Relaxed point defects in MgNb2O4 (Pnnm)

Each is one defect in a periodic cell, named by the atoms that it adds and removes. Nearby atoms may have rearranged, and its site needn't be the most stable one. Unless it was free, the lattice is the bulk crystal's, which may come from another functional.

One Nb vacancy (Mg12Nb23O48, net moment 1 μB), relaxed in r2SCAN:
83
Lattice="-10.0665 0 0 5.0332 0 8.7725 10.0665 10.604 17.5451" pbc="T T T"
O 1.531 1.454 2.811
Mg 0.032 0.001 2.898
O -3.51 1.417 2.966
O -0.805 1.285 4.339
O -5.838 1.285 4.434
O 1.523 1.417 5.807
Nb -1.685 2.569 5.837
Mg -5.002 0.001 5.875
Nb 3.242 2.571 5.852
O -3.502 1.454 5.962
O -0.775 1.256 7.147
O -1.015 3.859 7.169
O 4.163 1.301 7.314
Nb 0.694 2.722 7.274
O 3.978 3.88 7.316
Nb -4.351 2.791 7.387
Mg 5.024 0.002 8.773
Mg -0.247 0.14 8.773
O 1.409 1.426 8.773
O -3.691 1.493 8.773
Nb 3.181 2.568 8.773
O 1.628 4.032 8.773
O -3.533 4.106 8.773
O 4.163 1.301 10.231
Nb 5.716 2.791 10.159
O 3.978 3.88 10.229
Mg -2.476 5.255 10.19
Mg 2.48 5.311 10.236
Nb 0.694 2.722 10.271
O -0.775 1.256 10.398
O -1.015 3.859 10.376
O -3.319 4.011 11.64
Nb -1.685 2.569 11.708
Nb 3.242 2.571 11.693
O 1.676 4.02 11.723
O -1.67 6.57 11.696
O 3.354 6.562 11.696
Nb 5.805 2.726 13.101
O 4.034 3.871 13.132
Mg -2.504 5.308 13.136
Nb 0.772 2.726 13.216
O -0.999 3.871 13.185
Mg 2.529 5.308 13.181
O 1.024 6.702 13.161
O 6.057 6.702 13.157
Nb -0.73 7.874 13.163
Nb 4.303 7.874 13.155
O 6.709 4.02 14.595
O 3.363 6.57 14.622
O 8.387 6.562 14.622
Nb 1.788 8.021 14.624
Nb 6.818 8.027 14.621
O 1.715 4.011 14.678
Mg 2.557 5.255 16.127
Mg 7.513 5.311 16.082
O 1.026 6.703 16.079
O 6.047 6.716 16.085
Nb -0.734 7.868 16.084
Nb 4.3 7.88 16.08
O 0.839 9.327 16.088
O 5.867 9.324 16.078
O 3.366 6.566 17.545
O 8.373 6.569 17.545
Nb 1.778 8.014 17.545
Nb 6.805 8.047 17.545
O 3.514 9.191 17.545
O 8.573 9.196 17.545
O 1.026 6.703 19.011
O 6.047 6.716 19.005
Nb 4.3 7.88 19.01
Nb 9.332 7.868 19.006
O 0.839 9.327 19.002
O 5.867 9.324 19.012
Nb 1.788 8.021 20.466
Nb 6.818 8.027 20.469
O 3.539 9.191 20.479
O 8.578 9.196 20.465
Mg 5.077 10.579 20.482
O 5.882 9.335 21.944
O 10.915 9.335 21.918
O 3.545 9.196 23.398
O 8.572 9.191 23.384
Mg 10.11 10.579 23.381
